Relaxed structures from a DFT study of interstitial N in a stack of monoclinic HfO2(010) between Pt(111) electrodes

They can include metastable forms and reference structures, such as a clean host or a free molecule. Learned potentials proposed many of the starting structures, and made any amorphous part.

A periodic cell (Hf56NO112Pt80), relaxed in r2SCAN:
249
Lattice="10.9768 0 0 3.1423 9.7328 0 -0.1696 0.1661 30.4492" pbc="T T T"
Pt 6.237 4.592 0.003
Pt 9.059 4.799 0.05
Pt 10.56 7.238 0.039
Pt 6.65 9.647 0.016
Pt 9.34 9.619 0.04
Pt 7.56 2.187 0.077
Pt 10.297 2.313 0.059
Pt 5.134 7.129 0.103
Pt 12.003 9.574 0.1
Pt 3.809 9.658 0.105
Pt 2.344 7.176 0.194
Pt 2.175 3.911 2.231
Pt 4.919 3.874 2.246
Pt 0.728 1.508 2.328
Pt 3.471 1.48 2.261
Pt 7.681 3.87 2.315
Pt 10.422 3.902 2.329
Pt 3.704 6.31 2.311
Pt 6.443 6.314 2.281
Pt 9.17 6.327 2.347
Pt 5.165 8.819 2.293
Pt 6.173 1.452 2.382
Pt 11.912 6.357 2.392
Pt 7.904 8.764 2.373
Pt 13.395 8.778 2.443
Pt 8.951 1.455 2.462
Pt 10.634 8.784 2.451
Pt 3.544 3.042 4.512
Pt 5.043 5.481 4.541
Pt 2.086 0.612 4.624
Pt 6.302 3.024 4.589
Pt 11.787 3.037 4.612
Pt 2.328 5.496 4.583
Pt 7.784 5.484 4.557
Pt 10.551 5.492 4.62
Pt 6.504 7.916 4.587
Pt 9.272 7.928 4.641
Pt 4.818 0.608 4.652
Pt 9.058 3.044 4.669
Pt 3.785 7.942 4.656
Pt 12.052 7.933 4.718
Pt 7.588 0.623 4.764
Pt 10.329 0.625 4.753
Pt 4.902 2.185 6.848
Pt 3.659 4.664 6.781
Pt 6.442 4.657 6.776
Pt 5.125 7.101 6.839
Pt 2.184 2.186 6.889
Pt 9.175 4.638 6.857
Pt 11.9 4.668 6.855
Pt 7.941 7.054 6.865
Pt 10.668 7.126 6.903
Pt 6.582 9.442 6.928
Pt 7.713 2.253 6.994
Pt 3.84 9.511 7.009
Pt 9.33 9.513 6.99
Pt 10.421 2.23 7.057
Pt 2.41 7.088 7.074
Pt 12.097 9.532 7.083
Pt 2.325 3.847 9.042
Pt 5.037 3.873 8.979
Pt 6.468 6.254 9.072
Pt 3.51 1.273 9.166
Pt 6.3 1.475 9.155
Pt 9.227 6.261 9.174
Pt 0.731 1.279 9.279
Pt 10.496 3.785 9.29
Pt 7.756 3.878 9.28
Pt 3.773 6.325 9.279
Pt 12.011 6.334 9.314
Pt 7.889 8.564 9.264
Pt 10.726 8.803 9.29
Pt 5.151 8.64 9.434
Pt 9.019 1.413 9.594
Pt 13.439 8.695 9.568
N 10.58 5.519 10.505
O 6.332 1.784 11.127
O 2.323 3.865 11.06
O 3.593 0.946 11.175
O 4.368 6.003 11.226
O 0.929 1.435 11.307
O 7.623 4.416 11.387
O 7.827 7.908 11.386
O 10.308 8.787 11.37
Hf 11.44 3.303 11.745
Hf 6.353 6.159 11.816
Hf 5.352 0.225 11.976
Hf 12.348 8.821 11.977
Hf 7.914 2.545 12.219
Hf 9.625 6.901 12.184
Hf 5.222 9.733 12.258
Hf 3.496 4.644 12.481
O 11.678 7.156 12.797
O 9.957 2.505 12.866
O 5.503 4.76 13.041
O 3.058 9.025 13.19
O 8.538 0.482 13.323
O 5.458 7.752 13.257
O 3.805 0.088 13.363
O 1.464 4.091 13.394
O 7.798 6.436 13.393
O 6.201 1.593 13.466
O 10.09 5.384 13.507
O 3.836 2.994 13.621
O 9.273 8.555 13.624
O 1.45 1.253 13.757
O 3.019 6.07 13.771
O 7.756 3.512 13.951
Hf 10.405 1.075 14.363
Hf 11.957 5.854 14.439
Hf 5.706 3.38 14.545
Hf 7.301 8.216 14.499
Hf 3.868 7.593 14.803
Hf 7.003 0.269 14.927
Hf 8.576 5.098 14.932
Hf 2.31 2.689 14.951
O 12.789 7.473 15.44
O 11.193 2.57 15.532
O 6.515 4.974 15.606
O 8.184 9.732 15.683
O 8.894 0.824 15.88
O 5.746 8.099 15.895
O 3.415 9.361 15.934
O 1.846 4.49 16.004
O 10.485 5.676 15.98
O 8.128 6.89 16.038
O 6.543 2.008 16.081
O 4.213 3.233 16.067
O 2.621 1.292 16.388
O 4.144 6.228 16.363
O 10.486 8.572 16.352
O 8.881 3.774 16.46
Hf 12.491 8.75 16.994
Hf 4.641 1.41 17.092
Hf 10.911 3.885 17.062
Hf 6.184 6.315 17.063
Hf 8.087 2.226 17.519
Hf 3.377 4.666 17.49
Hf 9.667 7.079 17.499
Hf 4.929 9.502 17.47
O 11.709 7.203 18.117
O 10.114 2.336 18.153
O 5.385 4.808 18.185
O 6.947 9.63 18.179
O 1.475 4.069 18.522
O 7.737 6.506 18.545
O 3.039 8.936 18.486
O 8.518 0.411 18.578
O 6.164 1.634 18.583
O 3.82 2.853 18.636
O 10.1 5.292 18.625
O 5.375 7.72 18.596
O 1.481 1.119 18.967
O 7.74 3.562 19.002
O 3.046 6 18.996
O 9.343 8.425 18.996
Hf 10.429 0.982 19.63
Hf 11.997 5.874 19.638
Hf 5.712 3.442 19.66
Hf 7.299 8.293 19.654
Hf 6.982 0.247 20.08
Hf 2.286 2.653 20.071
Hf 8.553 5.112 20.095
Hf 3.847 7.541 20.069
O 11.241 2.512 20.736
O 12.783 7.428 20.731
O 6.529 4.966 20.77
O 8.103 9.833 20.755
O 8.885 0.811 21.094
O 4.19 3.254 21.131
O 10.46 5.712 21.125
O 5.763 8.113 21.109
O 1.821 4.46 21.177
O 8.107 6.896 21.228
O 3.413 9.338 21.182
O 6.521 2.024 21.26
O 8.9 3.721 21.528
O 2.64 1.302 21.564
O 4.174 6.19 21.553
O 10.427 8.651 21.61
Hf 10.89 3.881 22.201
Hf 6.19 6.336 22.239
Hf 12.47 8.775 22.23
Hf 4.647 1.456 22.261
Hf 3.348 4.644 22.637
Hf 8.07 2.208 22.695
Hf 9.653 7.123 22.689
Hf 4.95 9.516 22.66
O 10.096 2.361 23.337
O 5.339 4.834 23.368
O 11.675 7.243 23.36
O 7.014 9.642 23.369
O 3.799 2.865 23.73
O 1.437 4.061 23.707
O 10.073 5.293 23.713
O 7.741 6.591 23.745
O 5.382 7.721 23.732
O 3.032 8.912 23.678
O 8.499 0.423 23.769
O 6.171 1.616 23.859
O 7.676 3.662 24.013
O 1.509 1.119 24.148
O 2.982 6.005 24.108
O 9.416 8.389 24.339
Hf 10.433 0.984 24.789
Hf 5.678 3.452 24.802
Hf 11.959 5.836 24.78
Hf 7.354 8.362 24.876
Hf 8.512 5.153 25.165
Hf 3.887 7.476 25.182
Hf 2.307 2.681 25.282
Hf 7.044 0.235 25.442
O 6.559 4.952 25.882
O 11.282 2.42 25.969
O 12.859 7.18 26.143
O 8.176 9.822 26.063
O 8.929 0.709 26.207
O 4.201 3.124 26.216
O 10.353 5.675 26.182
O 5.755 8.118 26.193
O 3.42 9.209 26.239
O 8.913 3.544 26.328
O 1.745 4.418 26.372
O 4.246 6.033 26.639
O 8.08 6.892 26.596
O 6.555 2.019 26.725
O 2.604 1.331 26.774
O 10.594 8.525 27.075
Hf 10.694 3.787 27.33
Hf 6.194 6.304 27.419
Hf 4.562 1.522 27.463
Hf 12.665 8.943 27.459
Hf 4.983 9.431 27.743
Hf 2.614 5.639 27.801
Hf 9.788 6.827 27.909
Hf 7.757 3.176 27.992
O 6.304 4.569 28.41
O 8.93 4.962 28.377
O 11.488 5.438 28.377
O 9.686 2.481 28.498
O 6.89 9.625 28.459
O 2.201 7.389 28.626
O 5.034 7.534 28.553
O 3.209 9.869 28.566
Pt 4.692 2.399 30.117
Pt 3.388 4.794 30.197
Pt 1.961 2.479 30.299
Pt 11.682 4.918 30.443
Pt 7.715 7.361 30.388

A periodic cell (Hf56NO112Pt80), relaxed in r2SCAN:
249
Lattice="10.9768 0 0 3.1423 9.7328 0 -0.1696 0.1661 30.4492" pbc="T T T"
Pt 7.559 2.144 0.035
Pt 10.293 2.274 0.037
Pt 11.849 4.723 -0.001
Pt 9.064 4.763 0.039
Pt 6.661 9.611 0.007
Pt 9.345 9.573 0.02
Pt 5.155 7.098 0.097
Pt 10.577 7.198 0.051
Pt 12.003 9.526 0.066
Pt 3.804 9.623 0.115
Pt 2.371 7.14 0.19
Pt 4.947 3.819 2.233
Pt 2.21 3.864 2.244
Pt 3.49 1.417 2.255
Pt 6.19 1.391 2.345
Pt 0.746 1.462 2.313
Pt 7.71 3.82 2.295
Pt 10.456 3.867 2.317
Pt 3.72 6.251 2.299
Pt 6.463 6.255 2.268
Pt 9.188 6.274 2.346
Pt 5.173 8.754 2.307
Pt 8.966 1.407 2.401
Pt 11.927 6.293 2.402
Pt 7.921 8.699 2.357
Pt 13.398 8.717 2.433
Pt 10.646 8.726 2.451
Pt 3.584 2.967 4.508
Pt 6.338 2.964 4.548
Pt 5.067 5.402 4.531
Pt 2.117 0.549 4.606
Pt 4.853 0.529 4.63
Pt 9.098 3.002 4.607
Pt 11.832 2.993 4.609
Pt 2.353 5.41 4.604
Pt 7.822 5.434 4.556
Pt 3.806 7.841 4.643
Pt 6.532 7.848 4.569
Pt 7.616 0.537 4.708
Pt 10.354 0.545 4.664
Pt 10.595 5.437 4.665
Pt 12.063 7.844 4.721
Pt 9.302 7.85 4.659
Pt 4.941 2.092 6.816
Pt 3.709 4.567 6.785
Pt 6.518 4.575 6.757
Pt 5.194 7 6.831
Pt 2.219 2.096 6.882
Pt 7.732 2.121 6.866
Pt 10.451 2.124 6.912
Pt 9.247 4.587 6.866
Pt 11.935 4.559 6.94
Pt 7.981 6.991 6.869
Pt 3.875 9.4 6.926
Pt 6.616 9.359 6.917
Pt 2.472 6.985 7.022
Pt 10.694 7.024 6.995
Pt 9.367 9.424 6.99
Pt 12.139 9.4 7.039
Pt 5.135 3.755 8.947
Pt 0.738 1.145 9.135
Pt 3.521 1.171 9.139
Pt 6.306 1.284 9.141
Pt 2.438 3.76 9.091
Pt 7.84 3.8 9.087
Pt 6.553 6.146 9.079
Pt 3.826 6.204 9.242
Pt 9.027 1.106 9.347
Pt 12.069 6.149 9.314
Pt 7.901 8.43 9.28
Pt 10.674 8.506 9.319
Pt 10.689 3.787 9.397
Pt 5.182 8.512 9.419
Pt 9.363 6.145 9.473
Pt 13.449 8.496 9.546
N 9.139 2.85 10.267
O 6.449 1.834 11.107
O 2.454 3.658 11.124
O 3.591 0.952 11.157
O 0.82 1.192 11.167
O 4.395 5.925 11.191
O 7.771 8.013 11.424
O 10.301 8.868 11.385
O 7.547 4.655 11.589
Hf 11.618 3.028 11.86
Hf 6.332 6.243 11.88
Hf 5.368 0.357 12.001
Hf 12.341 8.84 11.974
Hf 7.957 2.784 12.178
Hf 9.537 7.029 12.246
Hf 5.237 9.701 12.23
Hf 3.487 4.689 12.514
O 11.64 7.189 12.763
O 9.943 2.545 12.911
O 5.438 4.916 13.191
O 3.067 9.085 13.202
O 5.421 7.824 13.284
O 3.766 0.178 13.396
O 8.544 0.478 13.354
O 1.469 4.158 13.406
O 1.398 1.493 13.521
O 6.165 1.663 13.498
O 10.044 5.47 13.494
O 7.764 6.566 13.482
O 3.842 3.047 13.645
O 9.248 8.659 13.623
O 2.964 6.168 13.733
O 7.751 3.572 14.005
Hf 10.374 1.101 14.361
Hf 11.926 5.907 14.417
Hf 5.705 3.445 14.577
Hf 7.282 8.321 14.551
Hf 3.847 7.623 14.82
Hf 7.012 0.353 14.932
Hf 2.309 2.743 14.958
Hf 8.562 5.169 14.96
O 12.771 7.515 15.447
O 11.215 2.574 15.549
O 6.535 5.002 15.684
O 8.196 9.787 15.716
O 8.893 0.884 15.895
O 5.731 8.138 15.924
O 3.415 9.409 15.92
O 1.842 4.528 16.003
O 10.48 5.721 15.978
O 6.541 2.063 16.11
O 4.202 3.276 16.091
O 8.12 6.959 16.079
O 2.623 1.301 16.341
O 10.483 8.625 16.348
O 4.136 6.256 16.361
O 8.897 3.816 16.469
Hf 12.479 8.796 16.996
Hf 4.639 1.461 17.112
Hf 10.911 3.92 17.057
Hf 6.18 6.363 17.093
Hf 8.089 2.279 17.533
Hf 3.367 4.708 17.502
Hf 9.667 7.133 17.508
Hf 4.922 9.545 17.475
O 11.704 7.255 18.126
O 10.113 2.385 18.171
O 5.364 4.862 18.221
O 6.933 9.682 18.195
O 1.47 4.111 18.526
O 3.035 8.98 18.483
O 8.513 0.457 18.585
O 6.158 1.678 18.602
O 3.81 2.891 18.646
O 10.098 5.34 18.628
O 7.729 6.548 18.572
O 5.365 7.77 18.611
O 1.474 1.17 18.959
O 7.732 3.614 19.008
O 3.032 6.049 18.998
O 9.334 8.474 19
Hf 10.425 1.019 19.633
Hf 11.99 5.912 19.64
Hf 5.708 3.483 19.673
Hf 7.293 8.337 19.665
Hf 6.981 0.287 20.089
Hf 2.281 2.689 20.081
Hf 8.554 5.153 20.104
Hf 3.841 7.576 20.079
O 11.243 2.54 20.748
O 12.779 7.462 20.739
O 4.961 0.135 20.768
O 6.534 4.994 20.793
O 8.884 0.844 21.101
O 4.188 3.286 21.141
O 10.458 5.745 21.132
O 5.761 8.144 21.12
O 1.818 4.496 21.181
O 8.106 6.934 21.239
O 3.413 9.373 21.184
O 6.521 2.059 21.271
O 8.903 3.75 21.531
O 2.64 1.331 21.567
O 4.174 6.218 21.554
O 10.426 8.683 21.615
Hf 10.889 3.91 22.207
Hf 6.189 6.366 22.249
Hf 12.468 8.807 22.236
Hf 4.647 1.487 22.27
Hf 3.347 4.672 22.642
Hf 8.072 2.239 22.699
Hf 9.654 7.153 22.693
Hf 4.949 9.544 22.663
O 10.097 2.389 23.346
O 5.334 4.867 23.382
O 11.675 7.274 23.366
O 7.014 9.67 23.375
O 3.8 2.893 23.736
O 1.44 4.086 23.711
O 10.075 5.321 23.718
O 5.382 7.751 23.739
O 3.033 8.939 23.68
O 8.499 0.452 23.775
O 7.741 6.614 23.753
O 6.171 1.641 23.865
O 7.671 3.694 24.009
O 2.978 6.036 24.107
O 1.511 1.142 24.153
O 9.415 8.412 24.343
Hf 10.433 1.005 24.795
Hf 5.678 3.476 24.806
Hf 11.961 5.862 24.781
Hf 7.352 8.384 24.876
Hf 8.516 5.175 25.169
Hf 3.888 7.496 25.189
Hf 2.311 2.7 25.286
Hf 7.047 0.254 25.445
O 6.568 4.965 25.893
O 11.291 2.434 25.973
O 12.864 7.197 26.148
O 8.177 9.838 26.065
O 8.931 0.72 26.214
O 4.204 3.138 26.223
O 10.359 5.695 26.188
O 5.76 8.127 26.199
O 3.423 9.228 26.243
O 8.925 3.554 26.311
O 1.748 4.436 26.37
O 4.254 6.043 26.634
O 8.086 6.906 26.602
O 6.557 2.033 26.715
O 2.605 1.351 26.786
O 10.593 8.537 27.079
Hf 10.7 3.804 27.326
Hf 6.204 6.314 27.43
Hf 4.565 1.531 27.465
Hf 12.666 8.961 27.476
Hf 4.993 9.437 27.741
Hf 2.624 5.648 27.798
Hf 9.789 6.842 27.91
Hf 7.769 3.178 27.975
O 6.309 4.564 28.403
O 8.943 4.958 28.367
O 11.499 5.436 28.387
O 6.901 9.618 28.447
O 9.702 2.476 28.478
O 2.195 7.389 28.625
O 5.024 7.535 28.552
O 3.225 9.862 28.575
Pt 4.694 2.369 30.124
Pt 3.388 4.764 30.191
Pt 1.961 2.444 30.332
Pt 6.077 4.725 30.439
Pt 7.731 7.325 30.358

A periodic cell (Hf56NO112Pt80), relaxed in r2SCAN:
249
Lattice="10.9768 0 0 3.1423 9.7328 0 -0.1696 0.1661 30.4492" pbc="T T T"
Pt 10.284 2.306 0.045
Pt 6.233 4.599 0
Pt 10.551 7.239 0.037
Pt 9.326 9.619 0.035
Pt 6.638 9.651 0.007
Pt 7.543 2.19 0.057
Pt 9.053 4.797 0.054
Pt 5.131 7.136 0.099
Pt 11.985 9.571 0.065
Pt 3.789 9.666 0.097
Pt 2.337 7.182 0.184
Pt 3.462 1.487 2.245
Pt 2.179 3.926 2.232
Pt 4.92 3.882 2.241
Pt 0.72 1.525 2.291
Pt 7.684 3.888 2.317
Pt 10.424 3.933 2.333
Pt 3.69 6.314 2.307
Pt 6.435 6.319 2.28
Pt 5.148 8.818 2.298
Pt 6.166 1.46 2.37
Pt 8.941 1.473 2.422
Pt 9.164 6.343 2.367
Pt 11.899 6.363 2.399
Pt 7.894 8.773 2.363
Pt 13.37 8.788 2.421
Pt 10.62 8.791 2.452
Pt 3.553 3.05 4.501
Pt 5.033 5.487 4.537
Pt 2.088 0.63 4.592
Pt 4.82 0.614 4.643
Pt 6.305 3.045 4.574
Pt 11.795 3.063 4.591
Pt 2.301 5.486 4.591
Pt 7.785 5.506 4.584
Pt 3.772 7.933 4.626
Pt 6.493 7.927 4.571
Pt 7.586 0.64 4.731
Pt 10.328 0.639 4.671
Pt 9.058 3.086 4.657
Pt 10.532 5.504 4.684
Pt 9.265 7.94 4.66
Pt 12.026 7.931 4.72
Pt 4.921 2.207 6.836
Pt 3.651 4.666 6.782
Pt 6.449 4.669 6.773
Pt 5.127 7.09 6.842
Pt 2.202 2.208 6.853
Pt 10.438 2.251 6.946
Pt 11.874 4.669 6.922
Pt 7.925 7.077 6.867
Pt 3.847 9.515 6.911
Pt 6.596 9.465 6.901
Pt 7.727 2.27 6.952
Pt 9.158 4.663 6.975
Pt 2.423 7.081 7
Pt 10.633 7.105 6.982
Pt 9.337 9.522 6.984
Pt 12.091 9.552 7.014
Pt 5.05 3.918 8.961
Pt 3.568 1.31 9.141
Pt 0.751 1.4 9.147
Pt 6.345 1.526 9.129
Pt 2.314 3.842 9.065
Pt 6.479 6.267 9.07
Pt 7.828 3.98 9.335
Pt 11.886 6.252 9.33
Pt 3.715 6.364 9.343
Pt 7.867 8.54 9.271
Pt 5.169 8.69 9.318
Pt 10.605 8.76 9.287
Pt 13.4 8.87 9.355
Pt 9.033 1.525 9.501
Pt 10.522 3.874 9.465
Pt 9.257 6.257 9.519
N 13.193 7.213 10.408
O 6.346 1.8 11.108
O 2.412 3.765 11.086
O 3.589 0.967 11.163
O 0.9 1.264 11.187
O 4.476 5.906 11.225
O 7.51 4.356 11.419
O 7.757 8.015 11.436
O 10.327 8.859 11.377
Hf 11.549 3.108 11.771
Hf 6.401 6.133 11.83
Hf 12.378 8.76 11.94
Hf 5.336 0.285 11.986
Hf 7.931 2.517 12.228
Hf 9.576 7.002 12.244
Hf 5.254 9.697 12.237
Hf 3.524 4.637 12.503
O 11.607 7.194 12.849
O 9.958 2.461 12.854
O 5.506 4.828 13.148
O 3.081 9.021 13.15
O 8.558 0.428 13.337
O 5.463 7.77 13.27
O 3.789 0.141 13.401
O 1.482 4.09 13.396
O 7.801 6.46 13.415
O 6.23 1.605 13.466
O 10.075 5.387 13.451
O 1.428 1.35 13.615
O 3.869 2.993 13.628
O 9.245 8.598 13.619
O 2.99 6.106 13.716
O 7.776 3.512 13.947
Hf 10.408 1.042 14.342
Hf 11.948 5.841 14.408
Hf 7.292 8.244 14.513
Hf 5.732 3.384 14.562
Hf 3.876 7.566 14.802
Hf 7.03 0.272 14.931
Hf 2.322 2.681 14.938
Hf 8.597 5.095 14.927
O 11.218 2.531 15.528
O 12.81 7.441 15.451
O 6.565 4.94 15.652
O 8.206 9.727 15.697
O 8.913 0.814 15.882
O 5.757 8.085 15.909
O 3.437 9.347 15.899
O 1.861 4.467 15.996
O 10.496 5.658 15.954
O 8.143 6.892 16.034
O 6.565 1.997 16.083
O 4.229 3.22 16.073
O 4.169 6.191 16.331
O 10.505 8.553 16.328
O 2.636 1.263 16.351
O 8.912 3.752 16.442
Hf 10.929 3.864 17.044
Hf 12.503 8.735 16.981
Hf 4.654 1.404 17.093
Hf 6.202 6.304 17.067
Hf 8.106 2.222 17.518
Hf 3.387 4.652 17.486
Hf 9.677 7.073 17.492
Hf 4.94 9.494 17.463
O 11.712 7.201 18.114
O 10.128 2.331 18.155
O 5.386 4.809 18.198
O 6.948 9.63 18.182
O 1.485 4.06 18.516
O 7.748 6.499 18.544
O 3.052 8.93 18.467
O 8.528 0.403 18.573
O 6.174 1.629 18.582
O 3.827 2.844 18.633
O 10.11 5.285 18.609
O 5.383 7.713 18.593
O 1.489 1.116 18.952
O 7.748 3.562 18.991
O 3.049 6.001 18.976
O 9.347 8.425 18.979
Hf 10.439 0.97 19.623
Hf 12.005 5.863 19.627
Hf 5.722 3.434 19.659
Hf 7.307 8.287 19.651
Hf 6.993 0.239 20.074
Hf 2.294 2.643 20.068
Hf 8.566 5.104 20.089
Hf 3.856 7.529 20.063
O 11.253 2.497 20.735
O 12.793 7.415 20.725
O 6.545 4.951 20.774
O 8.115 9.822 20.753
O 8.895 0.801 21.088
O 4.2 3.243 21.127
O 10.469 5.7 21.114
O 5.772 8.101 21.106
O 1.831 4.45 21.169
O 8.117 6.888 21.222
O 3.424 9.326 21.17
O 6.532 2.014 21.255
O 8.912 3.708 21.518
O 4.185 6.174 21.54
O 2.651 1.29 21.555
O 10.437 8.637 21.597
Hf 10.899 3.871 22.194
Hf 6.198 6.325 22.236
Hf 12.478 8.765 22.222
Hf 4.656 1.446 22.257
Hf 3.356 4.634 22.633
Hf 8.079 2.2 22.689
Hf 9.661 7.115 22.683
Hf 4.958 9.506 22.655
O 10.103 2.354 23.334
O 5.344 4.829 23.371
O 11.681 7.236 23.354
O 7.02 9.633 23.364
O 3.807 2.855 23.724
O 1.445 4.053 23.701
O 10.08 5.285 23.705
O 7.747 6.582 23.74
O 5.387 7.712 23.727
O 3.04 8.905 23.669
O 8.506 0.414 23.761
O 6.178 1.607 23.852
O 7.68 3.657 24.002
O 1.515 1.111 24.141
O 2.986 6 24.098
O 9.421 8.382 24.329
Hf 10.439 0.974 24.784
Hf 5.685 3.44 24.8
Hf 11.965 5.828 24.774
Hf 7.359 8.353 24.871
Hf 8.519 5.146 25.159
Hf 3.89 7.468 25.178
Hf 2.312 2.673 25.276
Hf 7.05 0.226 25.436
O 6.572 4.931 25.891
O 11.289 2.41 25.965
O 12.864 7.17 26.138
O 8.181 9.814 26.057
O 8.933 0.703 26.199
O 4.204 3.116 26.211
O 10.358 5.669 26.174
O 5.758 8.11 26.187
O 3.421 9.2 26.232
O 8.923 3.535 26.315
O 1.749 4.411 26.365
O 4.252 6.023 26.63
O 8.084 6.888 26.585
O 6.557 2.016 26.711
O 2.61 1.322 26.765
O 10.595 8.518 27.063
Hf 10.698 3.781 27.322
Hf 6.198 6.299 27.415
Hf 4.565 1.513 27.458
Hf 12.664 8.945 27.463
Hf 4.988 9.423 27.736
Hf 2.616 5.636 27.794
Hf 9.793 6.821 27.904
Hf 7.753 3.183 27.976
O 6.296 4.568 28.41
O 8.922 4.966 28.367
O 11.488 5.433 28.372
O 9.679 2.485 28.488
O 5.031 7.526 28.548
O 6.893 9.616 28.45
O 2.201 7.384 28.618
O 3.216 9.868 28.554
Pt 4.679 2.404 30.112
Pt 3.38 4.801 30.2
Pt 1.944 2.488 30.29
Pt 11.673 4.926 30.446
Pt 7.708 7.36 30.389
